Relaxed structures: TaNbPt2Pd8

In TaNbPt2Pd8, every Pd atom was replaced by Zn or Au. Each began in the structure of TaNbPt2Pd8, and the atoms and the lattice relaxed within its symmetry.

TaNbPt2Pd8 (C2/m), relaxed in SG4 (VASP):
{"group": "C2/m", "cell": {"a": 7.822, "b": 7.894, "c": 6.125, "beta": 108.63}, "sites": [["Nb", "2b", 0, 0.5, 0], ["Pd", "4i", 0.1692, 0, 0.6775], ["Pd", "4i", 0.1695, 0.5, 0.6772], ["Pd", "8j", 0.0826, 0.2497, 0.3304], ["Pt", "4e", 0.25, 0.25, 0], ["Ta", "2a", 0, 0, 0]]}

TaNbPt2Pd8 (C2/m), relaxed in r2SCAN+SOC (our DFT code):
{"group": "C2/m", "cell": {"a": 7.878, "b": 7.952, "c": 6.17, "beta": 108.61}, "sites": [["Nb", "2b", 0, 0.5, 0], ["Pd", "4i", 0.1693, 0, 0.6792], ["Pd", "4i", 0.1703, 0.5, 0.6787], ["Pd", "8j", 0.0823, 0.2495, 0.3293], ["Pt", "4e", 0.25, 0.25, 0], ["Ta", "2a", 0, 0, 0]]}

TaNbPt2Pd8 (C2/m), relaxed in HISS (our DFT code):
{"group": "C2/m", "cell": {"a": 7.85, "b": 7.926, "c": 6.16, "beta": 108.57}, "sites": [["Nb", "2b", 0, 0.5, 0], ["Pd", "4i", 0.1704, 0, 0.6821], ["Pd", "4i", 0.1707, 0.5, 0.6818], ["Pd", "8j", 0.0819, 0.2495, 0.3279], ["Pt", "4e", 0.25, 0.25, 0], ["Ta", "2a", 0, 0, 0]]}

TaNbPt2Zn8 (C2/m), unstable to distortion according to a learned potential, relaxed in PBEsol (our DFT code):
{"group": "C2/m", "cell": {"a": 8.306, "b": 8.23, "c": 5.506, "beta": 112.16}, "sites": [["Nb", "2b", 0, 0.5, 0], ["Pt", "4e", 0.25, 0.25, 0], ["Ta", "2a", 0, 0, 0], ["Zn", "4i", 0.1617, 0, 0.6475], ["Zn", "4i", 0.162, 0.5, 0.6469], ["Zn", "8j", 0.0829, 0.2503, 0.3317]]}

TaNbPt2Zn8 (C2/m), unstable to distortion according to a learned potential, relaxed in SG4 (VASP):
{"group": "C2/m", "cell": {"a": 8.295, "b": 8.219, "c": 5.527, "beta": 112.05}, "sites": [["Nb", "2b", 0, 0.5, 0], ["Pt", "4e", 0.25, 0.25, 0], ["Ta", "2a", 0, 0, 0], ["Zn", "4i", 0.1619, 0, 0.6482], ["Zn", "4i", 0.1621, 0.5, 0.6478], ["Zn", "8j", 0.083, 0.2504, 0.332]]}

TaNbPt2Zn8 (C2/m), unstable to distortion according to a learned potential, relaxed in r2SCAN+SOC (our DFT code):
{"group": "C2/m", "cell": {"a": 8.278, "b": 8.233, "c": 5.595, "beta": 111.72}, "sites": [["Nb", "2b", 0, 0.5, 0], ["Pt", "4e", 0.25, 0.25, 0], ["Ta", "2a", 0, 0, 0], ["Zn", "4i", 0.1613, 0, 0.6472], ["Zn", "4i", 0.162, 0.5, 0.6463], ["Zn", "8j", 0.0822, 0.2503, 0.329]]}

TaNbPt2Zn8 (C2/m), unstable to distortion according to a learned potential, relaxed in HSE06 (our DFT code):
{"group": "C2/m", "cell": {"a": 8.456, "b": 8.332, "c": 5.554, "beta": 112.38}, "sites": [["Nb", "2b", 0, 0.5, 0], ["Pt", "4e", 0.25, 0.25, 0], ["Ta", "2a", 0, 0, 0], ["Zn", "4i", 0.1622, 0, 0.6495], ["Zn", "4i", 0.1625, 0.5, 0.6497], ["Zn", "8j", 0.0809, 0.251, 0.3237]]}

TaNbPt2Au8 (C2/m), relaxed in PBEsol (our DFT code) (doubtful: two programs disagree under PBEsol):
{"group": "C2/m", "cell": {"a": 8.06, "b": 8.002, "c": 6.516, "beta": 107.96}, "sites": [["Au", "4i", 0.169, 0.5, 0.6762], ["Au", "4i", 0.1694, 0, 0.6772], ["Au", "8j", 0.0811, 0.2491, 0.3246], ["Nb", "2b", 0, 0.5, 0], ["Pt", "4e", 0.25, 0.25, 0], ["Ta", "2a", 0, 0, 0]]}

TaNbPt2Au8 (C2/m), relaxed in SG4 (VASP):
{"group": "C2/m", "cell": {"a": 8.047, "b": 8.002, "c": 6.5, "beta": 108.0}, "sites": [["Au", "4i", 0.1688, 0.5, 0.6758], ["Au", "4i", 0.1693, 0, 0.6767], ["Au", "8j", 0.0813, 0.2492, 0.3251], ["Nb", "2b", 0, 0.5, 0], ["Pt", "4e", 0.25, 0.25, 0], ["Ta", "2a", 0, 0, 0]]}

TaNbPt2Au8 (C2/m), relaxed in r2SCAN+SOC (our DFT code):
{"group": "C2/m", "cell": {"a": 8.132, "b": 7.935, "c": 6.626, "beta": 107.81}, "sites": [["Au", "4i", 0.1688, 0.5, 0.676], ["Au", "4i", 0.1698, 0, 0.6776], ["Au", "8j", 0.0808, 0.2485, 0.3238], ["Nb", "2b", 0, 0.5, 0], ["Pt", "4e", 0.25, 0.25, 0], ["Ta", "2a", 0, 0, 0]]}

TaNbPt2Au8 (C2/m), relaxed in HISS (our DFT code):
{"group": "C2/m", "cell": {"a": 8.076, "b": 7.886, "c": 6.679, "beta": 107.53}, "sites": [["Au", "4i", 0.1687, 0.5, 0.6753], ["Au", "4i", 0.1693, 0, 0.6766], ["Au", "8j", 0.0809, 0.2491, 0.3235], ["Nb", "2b", 0, 0.5, 0], ["Pt", "4e", 0.25, 0.25, 0], ["Ta", "2a", 0, 0, 0]]}

TaNbPt2Au8 (C2/m), relaxed in HSE06 (our DFT code):
{"group": "C2/m", "cell": {"a": 8.123, "b": 7.853, "c": 6.713, "beta": 107.64}, "sites": [["Au", "4i", 0.1684, 0.5, 0.6759], ["Au", "4i", 0.1697, 0, 0.677], ["Au", "8j", 0.081, 0.2488, 0.3236], ["Nb", "2b", 0, 0.5, 0], ["Pt", "4e", 0.25, 0.25, 0], ["Ta", "2a", 0, 0, 0]]}

TaNbPt2Au8 (C2/m), held on the lattice of TaNbPt2Pd8, relaxed in r2SCAN (our DFT code):
{"group": "C2/m", "cell": {"a": 7.87, "b": 7.95, "c": 6.179, "beta": 108.56}, "sites": [["Au", "4i", 0.1682, 0.5, 0.6726], ["Au", "4i", 0.1684, 0, 0.6737], ["Au", "8j", 0.082, 0.2493, 0.3282], ["Nb", "2b", 0, 0.5, 0], ["Pt", "4e", 0.25, 0.25, 0], ["Ta", "2a", 0, 0, 0]]}

TaNbPt2Au8 (C2/m), held on the lattice of TaNbPt2Pd8, relaxed in PBEsol (our DFT code):
{"group": "C2/m", "cell": {"a": 7.826, "b": 7.9, "c": 6.128, "beta": 108.62}, "sites": [["Au", "4i", 0.1682, 0.5, 0.6728], ["Au", "4i", 0.1684, 0, 0.6735], ["Au", "8j", 0.0821, 0.2495, 0.3284], ["Nb", "2b", 0, 0.5, 0], ["Pt", "4e", 0.25, 0.25, 0], ["Ta", "2a", 0, 0, 0]]}

TaNbPt2Au8 (C2/m), held on the lattice of TaNbPt2Pd8, relaxed in SG4 (VASP):
{"group": "C2/m", "cell": {"a": 7.822, "b": 7.894, "c": 6.125, "beta": 108.63}, "sites": [["Au", "4i", 0.168, 0.5, 0.6726], ["Au", "4i", 0.1684, 0, 0.6732], ["Au", "8j", 0.0822, 0.2496, 0.3287], ["Nb", "2b", 0, 0.5, 0], ["Pt", "4e", 0.25, 0.25, 0], ["Ta", "2a", 0, 0, 0]]}

TaNbPt2Au8 (C2/m), held on the lattice of TaNbPt2Pd8, relaxed in r2SCAN+SOC (our DFT code):
{"group": "C2/m", "cell": {"a": 7.878, "b": 7.952, "c": 6.17, "beta": 108.61}, "sites": [["Au", "4i", 0.1682, 0.5, 0.6726], ["Au", "4i", 0.1684, 0, 0.6738], ["Au", "8j", 0.0821, 0.2493, 0.3283], ["Nb", "2b", 0, 0.5, 0], ["Pt", "4e", 0.25, 0.25, 0], ["Ta", "2a", 0, 0, 0]]}

TaNbPt2Au8 (C2/m), held on the lattice of TaNbPt2Pd8, relaxed in HSE06 (our DFT code):
{"group": "C2/m", "cell": {"a": 7.864, "b": 7.936, "c": 6.17, "beta": 108.57}, "sites": [["Au", "4i", 0.1681, 0.5, 0.6729], ["Au", "4i", 0.1685, 0, 0.6736], ["Au", "8j", 0.082, 0.2495, 0.328], ["Nb", "2b", 0, 0.5, 0], ["Pt", "4e", 0.25, 0.25, 0], ["Ta", "2a", 0, 0, 0]]}
